Computed properties of Ag3Br4Cl (Cm)

This crystal was modelled from Ag3Cl5 (P-1; itself a constructed crystal) by replacing 80% of the Cl by Br in an ordered pattern.

The geometry is from r2SCAN (VASP, 450 eV cutoff) under symmetry constraints. Single-point runs followed with the hybrid HSE06 (VASP). Values from PBEsol (VASP) follow a separate relaxation.

Computing times, on virtual CPUs of a shared Intel Xeon server
Method | k-points | One run
r2SCAN (VASP) | 8×8×8 | not given
r2SCAN (GPAW) | 8×8×8 | 8.8 min on 8 CPUs
PBEsol (VASP) | 8×8×8 | not given
TM (VASP) | 8×8×8 | not given
HSE06 (VASP) | 6×6×6 | not given
One run is the wall time to compute the 8-atom cell from scratch, at fixed geometry with those k-points, plus any analysis of its bands, orbitals and charges, which differs between methods. HSE06 (VASP) takes its exact exchange from every second k-point along each axis.

The formation energy's elemental references include the Br2 molecule. HSE06 tends to make a metal's bands too wide and its moments too large, so a GGA is often nearer to measurement. The density of states is a broadened average over interpolated bands, and can be 20% or more from the value at the Fermi level itself.

Property | Method and value
Formation energy (eV/atom) | r2SCAN gives −0.507, PBEsol gives −0.404
Volume per atom (Å³) | r2SCAN gives 27.26, PBEsol gives 26.00
Density of states within 0.4 eV of E_F (states/eV per atom) | r2SCAN gives 0.41, HSE06 gives 0.26, PBEsol gives 0.44

It has no band gap in r2SCAN, and the states at the Fermi level are mainly Br p and Ag d. It has none in HSE06 either. The machine-learned potential PET-OMat-S disagrees on the volume per atom, giving 30.14 Å³.

At 0 K, the machine-learned potential PET-OMat-S finds no imaginary vibration in a supercell of 64 atoms.

data_Ag3Br4Cl
_symmetry_space_group_name_H-M 'Cm'
_symmetry_Int_Tables_number 8
_cell_length_a 11.582
_cell_length_b 6.374
_cell_length_c 8.26
_cell_angle_alpha 90
_cell_angle_beta 134.35
_cell_angle_gamma 90
loop_
_atom_site_label
_atom_site_fract_x
_atom_site_fract_y
_atom_site_fract_z
Br1 0.5001 0 0.9983
Br2 0.8982 0 0.5984
Br3 0.0943 0 0.3897
Br4 0.6955 0 0.7974
Cl1 0.3121 0 0.2214
Ag1 0.007 0 0.0008
Ag2 0.5954 0 0.3929
Ag3 0.3974 0 0.6012